Relaxed structures from a DFT study of interstitial H in amorphous In-Ga-Zn oxide (In:Ga:Zn = 10:1:1)

They can include metastable forms and reference structures, such as a clean host or a free molecule. Learned potentials proposed many of the starting structures, and made any amorphous part.

A periodic cell (Ga6HIn60O105Zn6, charge -1), relaxed in HSE06:
178
Lattice="13.3499 0 0 0 13.3499 0 0 0 13.3499" pbc="T T T"
O 10.967 8.418 0.044
O 3.623 3.503 0.115
O 7.324 3.632 0.088
In 10.33 12.783 0.294
O 9.419 5.835 0.424
O 11.629 11.046 0.39
Zn 0.57 0.517 0.612
In 7.555 1.503 0.604
O 0.388 4.022 0.663
O 6.246 9.739 0.688
In 4.017 1.479 0.925
In 12.168 2.67 1.04
In 2.232 4.989 0.952
O 0.737 9.113 0.986
O 3.978 12.593 1.091
O 1.366 12.211 1.253
O 5.689 5.414 1.425
In 12.756 7.443 1.379
Zn 13.322 10.912 1.534
O 4.173 7.898 1.674
In 10.419 9.508 1.746
O 8.723 10.487 1.689
In 5.71 11.638 1.659
O 7.199 13.126 1.808
O 5.441 2.368 2.233
Ga 9.628 6.158 2.19
O 1.213 6.65 2.178
In 2.335 8.564 2.208
O 13.202 1.321 2.309
O 10.217 13.078 2.308
In 6.926 4.129 2.363
O 9.143 7.897 2.545
In 7.296 8.983 2.461
O 7.978 2.3 2.612
O 10.998 3.351 2.567
O 11.462 6.199 2.592
O 2.857 1.54 2.697
O 3.205 4.917 2.866
In 4.798 6.426 3.044
O 11.997 8.934 2.952
In 2.809 12.487 2.989
In 8.624 11.989 3.138
O 8.626 5.112 3.341
O 2.767 10.335 3.28
O 12.779 11.732 3.302
O 6.74 10.762 3.354
In 11.853 0.23 3.514
In 6.416 0.936 3.528
O 4.907 12.708 3.546
O 6.551 7.392 3.566
In 4.053 3.114 3.673
O 0.667 3.906 3.721
In 9.557 2.675 3.878
In 12.116 4.574 3.885
In 1.231 1.92 3.969
O 5.628 4.574 4.118
In 1.691 5.792 4.119
O 3.001 7.647 4.128
Zn 11.659 7.439 4.256
O 9.841 10.788 4.482
In 11.868 10.513 4.617
O 10.351 0.951 4.791
In 8.111 6.749 4.839
Ga 3.308 9.37 4.795
O 7.646 12.998 4.753
O 2.119 13.297 4.836
O 13.052 6.189 4.977
O 13.008 1.155 5.131
O 5.355 1.908 5.056
In 5.864 11.633 5.133
O 4.971 9.745 5.341
O 2.794 2.614 5.352
O 10.892 3.726 5.375
O 8.17 2.657 5.499
O 10.159 6.837 5.455
In 6.338 3.584 5.831
O 7.915 8.614 5.755
O 12.113 8.77 5.792
Zn 3.876 0.882 5.97
O 2.194 5.436 6.088
O 2.254 9.991 6.178
In 9.001 0.453 6.287
In 8.941 10.374 6.312
O 7.583 5.292 6.365
O 12.788 11.34 6.386
In 0.741 12.967 6.356
O 4.577 12.513 6.533
H 5.472 7.026 6.58
In 11.925 2.219 6.652
In 9.292 3.957 6.733
Ga 10.838 7.807 6.846
In 6.208 8.893 6.895
In 0.435 9.463 6.877
O 7 10.924 6.942
In 0.338 5.796 6.995
In 2.983 3.782 7.067
O 9.951 12.014 7.226
O 5.064 4.191 7.418
O 9.982 2.054 7.534
O 13.051 3.842 7.487
In 3.567 10.995 7.573
O 7.582 0.389 7.73
O 12.981 0.772 7.731
O 10.019 9.18 7.739
O 1.104 7.656 7.764
O 3.803 1.858 7.936
In 6.09 5.995 7.909
O 11.909 6.819 7.992
O 4.513 9.183 7.989
O 1.933 12.351 8.053
O 9.457 4.923 8.49
In 11.472 11.413 8.479
In 2.963 8.004 8.724
O 7.275 8.034 8.696
O 12.95 9.847 8.729
In 6.646 12.171 8.668
O 7.224 3.034 8.833
O 2.153 4.626 8.769
In 3.152 0.254 9.228
In 5.2 2.869 9.237
In 8.545 1.433 9.276
O 4.64 11.968 9.268
O 4.378 6.682 9.448
Ga 13.25 0.744 9.542
In 0.46 3.599 9.454
O 2.59 9.935 9.451
In 10.844 5.841 9.607
In 8.954 9.153 9.562
In 13.059 7.904 9.681
Ga 8.233 4.378 9.794
O 6.783 5.473 9.774
O 1.58 1.519 9.915
O 7.772 10.883 9.94
O 12.78 12.373 9.922
In 0.968 11.003 10.095
O 10.1 0.341 10.159
O 12.373 2.224 10.184
O 12.681 5.305 10.234
O 10.51 10.585 10.258
O 7.108 0.221 10.353
O 1.632 7.293 10.374
In 6.317 7.43 10.487
O 10.96 7.793 10.493
O 4.388 1.254 10.621
In 2.938 5.543 10.634
Zn 9.155 12.139 10.684
O 9.058 2.98 10.797
O 4.39 3.946 10.898
In 4.061 10.622 10.931
O 9.312 5.552 11.093
O 2.459 12.059 11.179
O 1.465 4.044 11.332
O 5.579 9.21 11.294
O 0.085 9.45 11.335
Ga 5.711 0.205 11.507
In 10.855 1.75 11.509
O 8.238 8.526 11.494
In 2.802 2.467 11.622
In 11.514 9.912 11.953
In 7.203 10.439 12.124
O 5.52 11.816 12.085
In 13.05 4.854 12.24
O 5.745 6.587 12.281
In 9.663 7.257 12.259
In 1.512 8.108 12.37
O 3.142 9.391 12.537
O 8.935 11.644 12.524
O 11.28 3.614 12.67
In 9.204 4.069 12.663
O 2.799 6.302 12.734
O 13.197 6.813 12.823
In 5.368 4.626 12.869
O 5.741 1.252 13.004
O 12.088 0.832 13.147
O 2.272 1.053 13.052
O 9.428 1.336 13.133
In 4.805 8.243 13.127
Zn 2.613 12.323 13.057

A periodic cell (Ga6HIn60O105Zn6, charge -1), relaxed in r2SCAN:
178
Lattice="13.3499 0 0 0 13.3499 0 0 0 13.3499" pbc="T T T"
O 3.633 3.509 0.121
O 7.312 3.574 0.059
O 10.804 8.199 0.085
O 11.541 10.885 0.324
In 10.371 12.732 0.27
Zn 0.603 0.465 0.577
In 7.606 1.436 0.604
O 0.39 4.066 0.722
O 9.407 5.557 0.659
H 7.78 7.816 0.734
O 6.143 9.839 0.664
In 4.031 1.463 0.91
In 12.205 2.632 1.04
In 2.26 5.016 0.96
O 0.742 9.107 0.97
O 1.394 12.14 1.142
O 3.971 12.587 1.059
O 5.722 5.425 1.426
In 12.765 7.395 1.394
Zn 13.284 10.908 1.371
O 4.189 7.915 1.671
In 10.429 9.412 1.746
O 8.725 10.392 1.706
In 5.672 11.618 1.735
O 7.194 13.096 1.837
O 5.453 2.383 2.22
O 1.243 6.662 2.208
In 2.348 8.592 2.215
O 13.242 1.272 2.299
In 6.955 4.112 2.338
In 7.296 8.904 2.339
O 10.165 13.104 2.27
Ga 9.692 6.043 2.362
O 8.014 2.283 2.614
O 11.057 3.287 2.601
O 2.885 1.527 2.686
O 11.531 6.124 2.669
O 3.226 4.928 2.871
O 9.256 7.766 2.932
O 12.025 8.842 2.952
In 2.8 12.474 2.954
In 4.813 6.425 3.051
O 12.685 11.732 3.086
In 8.611 11.951 3.127
O 2.883 10.319 3.333
O 6.716 10.679 3.413
In 11.81 0.235 3.499
In 6.434 0.968 3.519
O 8.641 5.004 3.486
O 4.912 12.726 3.548
O 6.484 7.485 3.635
In 4.073 3.128 3.674
O 0.784 3.872 3.738
In 9.546 2.785 3.927
In 12.224 4.488 3.898
In 1.257 1.858 3.979
O 5.641 4.609 4.105
In 1.726 5.807 4.149
O 3.067 7.641 4.136
Zn 11.597 7.351 4.316
In 11.888 10.452 4.449
O 9.872 10.879 4.492
O 10.347 1.015 4.798
In 8.119 6.852 4.8
O 7.664 13.037 4.757
O 2.041 13.245 4.767
Ga 3.337 9.316 4.865
O 13.063 6.17 4.995
O 5.437 1.987 5.07
O 12.995 1.164 5.177
In 5.918 11.714 5.153
O 2.824 2.584 5.374
O 10.984 3.743 5.419
O 8.249 2.891 5.606
O 10.083 6.531 5.693
O 7.986 8.717 5.717
O 11.918 8.709 5.774
O 4.787 10.002 5.782
In 6.366 3.71 5.867
Zn 3.966 1.032 6.03
O 2.184 5.465 6.131
O 12.899 11.268 6.062
O 2.231 9.841 6.241
In 8.988 0.561 6.289
In 0.677 12.952 6.323
O 7.417 5.532 6.428
In 9.065 10.447 6.357
O 4.6 12.669 6.505
In 11.88 2.181 6.71
In 9.393 4.378 6.664
In 0.299 9.464 6.813
Ga 10.76 7.721 6.935
In 6.314 8.943 6.888
O 7.056 10.975 6.948
In 0.274 5.759 7.011
In 2.921 3.787 7.099
O 4.713 7.598 7.089
O 9.946 12.134 7.307
O 5.005 4.25 7.433
In 3.526 11.103 7.385
O 13.194 3.711 7.463
O 9.963 2.155 7.57
O 7.525 0.513 7.704
O 1.022 7.659 7.706
O 12.735 0.501 7.82
O 9.959 9.127 7.767
O 3.812 1.896 7.949
In 5.902 6.1 7.952
O 11.89 6.761 8.048
O 1.897 12.376 8.043
In 2.999 7.809 8.445
O 9.472 5.084 8.571
O 7.186 8.144 8.674
O 12.968 10.005 8.686
In 6.706 12.24 8.65
O 2.141 4.744 8.795
O 7.23 3.1 8.877
In 11.327 11.97 8.852
O 2.896 9.834 9.104
O 4.683 11.908 9.114
In 3.217 0.238 9.223
In 8.62 1.536 9.21
In 5.214 2.931 9.239
In 0.457 3.676 9.494
Ga 0.027 0.759 9.566
O 4.368 6.772 9.629
In 13.098 7.984 9.586
In 9.02 9.252 9.604
O 1.666 1.584 9.85
Ga 8.228 4.452 9.808
O 6.754 5.516 9.773
In 10.763 6.016 9.855
In 1.05 10.967 9.931
O 7.737 10.927 9.954
O 10.177 0.268 10.06
O 12.43 2.219 10.155
O 12.924 12.457 10.178
O 12.608 5.287 10.288
O 1.644 7.344 10.319
O 7.241 0.27 10.382
O 11.068 8.015 10.413
O 10.455 10.733 10.395
In 6.378 7.45 10.512
O 4.46 1.262 10.588
O 9.19 3.034 10.723
In 2.923 5.612 10.692
In 4.108 10.589 10.82
Zn 8.972 12.281 10.798
O 4.385 3.974 10.911
O 2.525 12.033 11.02
O 9.185 5.658 11.281
O 5.578 9.201 11.289
O 0.143 9.493 11.286
O 1.474 4.08 11.378
O 8.229 8.603 11.446
Ga 5.779 0.241 11.488
In 10.933 1.715 11.473
In 2.838 2.495 11.615
In 11.474 9.623 11.896
O 5.478 11.849 11.95
In 7.146 10.471 12.153
In 13.035 4.878 12.283
O 5.905 6.604 12.347
In 1.512 8.17 12.332
O 3.142 9.469 12.481
O 8.701 11.873 12.638
O 11.342 3.563 12.662
In 9.245 3.952 12.682
O 2.878 6.386 12.765
O 13.239 6.849 12.821
In 8.969 7.212 12.795
In 5.413 4.624 12.86
O 2.295 1.011 12.986
O 5.77 1.233 13.011
Zn 2.668 12.265 12.956
O 12.116 0.764 13.133
O 9.48 1.399 13.083
In 4.767 8.224 13.098

A periodic cell (Ga6HIn60O105Zn6, charge -1), relaxed in HSE06:
178
Lattice="13.3499 0 0 0 13.3499 0 0 0 13.3499" pbc="T T T"
O 3.641 3.5 0.119
O 7.33 3.575 0.054
O 10.797 8.224 0.054
O 11.542 10.886 0.298
In 10.353 12.714 0.277
Zn 0.599 0.479 0.6
In 7.613 1.46 0.626
O 9.415 5.587 0.633
O 0.381 4.044 0.721
H 7.789 7.853 0.675
O 6.135 9.864 0.664
In 4.037 1.468 0.928
In 2.246 4.99 0.959
O 0.749 9.087 0.991
In 12.179 2.636 1.064
O 1.39 12.146 1.146
O 3.974 12.586 1.079
O 5.739 5.409 1.417
In 12.782 7.384 1.418
Zn 13.284 10.904 1.368
O 4.146 7.879 1.626
In 10.446 9.424 1.707
In 5.693 11.654 1.739
O 8.756 10.408 1.754
O 7.209 13.121 1.857
O 5.463 2.38 2.235
O 1.239 6.651 2.234
In 2.345 8.575 2.231
O 13.229 1.288 2.312
Ga 9.687 6.062 2.341
In 7.304 8.943 2.304
O 10.167 13.097 2.266
In 6.957 4.117 2.357
O 11.045 3.276 2.64
O 2.893 1.562 2.692
O 8.016 2.31 2.652
O 11.524 6.12 2.675
O 3.223 4.916 2.858
O 9.242 7.782 2.902
O 12.006 8.847 2.943
In 4.806 6.424 3.009
In 2.808 12.451 2.955
O 12.623 11.725 3.069
In 8.627 11.968 3.152
O 2.883 10.298 3.339
O 6.72 10.704 3.395
In 11.805 0.242 3.495
In 6.442 0.971 3.532
O 8.62 5.06 3.475
O 6.459 7.523 3.556
O 4.918 12.739 3.554
In 4.079 3.126 3.681
O 0.778 3.856 3.766
In 12.225 4.475 3.907
In 1.26 1.844 3.988
In 9.543 2.776 3.985
O 5.627 4.629 4.091
In 1.734 5.783 4.147
O 3.083 7.629 4.129
Zn 11.631 7.358 4.307
In 11.879 10.458 4.456
O 9.876 10.908 4.54
In 8.078 6.925 4.73
O 1.941 13.215 4.687
O 10.306 0.984 4.77
O 7.666 13.038 4.771
Ga 3.354 9.301 4.868
O 13.066 6.154 4.995
O 5.499 2.035 5.076
In 5.927 11.71 5.145
O 12.966 1.183 5.184
O 2.861 2.557 5.39
O 10.991 3.766 5.447
O 8.305 3.072 5.663
O 10.058 6.59 5.684
O 7.936 8.742 5.692
In 6.393 3.782 5.848
O 11.94 8.711 5.775
O 4.798 10.011 5.773
O 12.959 11.239 6.025
Zn 4.088 1.081 6.095
O 2.177 5.423 6.12
In 9.058 0.439 6.328
O 2.263 9.814 6.256
In 0.663 12.96 6.313
O 7.37 5.657 6.39
In 9.048 10.411 6.364
In 9.4 4.646 6.545
O 4.606 12.663 6.481
In 11.874 2.199 6.738
In 0.333 9.453 6.809
Ga 10.799 7.742 6.941
In 6.298 8.957 6.899
In 0.285 5.743 7.002
O 7.058 10.976 6.953
In 2.947 3.78 7.099
O 4.694 7.628 7.107
O 9.975 12.057 7.326
O 5.028 4.251 7.425
In 3.522 11.12 7.372
O 13.16 3.732 7.495
O 10.014 1.908 7.585
O 7.552 0.479 7.708
O 1.042 7.628 7.689
O 12.788 0.533 7.815
O 9.912 9.083 7.767
In 5.858 6.12 7.943
O 3.846 1.901 7.979
O 11.899 6.745 8.033
O 1.924 12.403 8.009
O 9.518 5.021 8.539
In 2.993 7.828 8.46
In 6.692 12.243 8.648
O 7.146 8.205 8.688
O 13.04 9.943 8.689
O 2.152 4.676 8.803
O 7.215 3.077 8.944
In 11.256 12.033 8.935
O 2.909 9.842 9.102
O 4.676 11.917 9.101
In 3.222 0.236 9.231
In 8.629 1.534 9.196
In 5.21 2.937 9.261
In 0.442 3.66 9.507
Ga 0.048 0.746 9.563
O 4.345 6.751 9.616
In 13.111 7.974 9.578
In 8.971 9.282 9.589
O 6.799 5.56 9.711
Ga 8.241 4.448 9.771
In 10.773 6.005 9.831
O 1.683 1.558 9.869
In 1.049 10.941 9.948
O 7.72 10.95 9.955
O 10.161 0.253 10.116
O 12.929 12.435 10.144
O 12.449 2.183 10.193
O 12.578 5.231 10.311
O 1.628 7.322 10.314
O 7.235 0.278 10.388
O 11.121 7.978 10.412
O 10.444 10.697 10.386
In 6.363 7.448 10.506
O 4.455 1.261 10.606
O 9.214 3.039 10.715
In 2.909 5.591 10.686
In 4.104 10.587 10.814
Zn 8.892 12.325 10.843
O 4.388 3.973 10.919
O 2.516 12.01 11.024
O 9.189 5.668 11.249
O 5.575 9.203 11.287
O 0.149 9.486 11.305
O 1.464 4.057 11.377
O 8.214 8.588 11.412
Ga 5.777 0.247 11.5
In 10.93 1.721 11.5
In 2.835 2.491 11.623
In 11.482 9.616 11.871
O 5.471 11.848 11.929
In 7.128 10.46 12.144
In 13.03 4.862 12.294
O 5.83 6.597 12.316
In 1.499 8.133 12.333
O 3.133 9.418 12.436
In 9.234 3.994 12.649
O 11.314 3.561 12.695
O 8.704 11.798 12.654
O 2.81 6.333 12.753
In 9 7.234 12.763
In 5.405 4.621 12.869
O 13.224 6.825 12.854
O 2.308 1.019 13.001
O 5.782 1.211 13.04
Zn 2.663 12.292 12.962
O 9.451 1.32 13.059
In 4.764 8.242 13.088
O 12.101 0.781 13.16
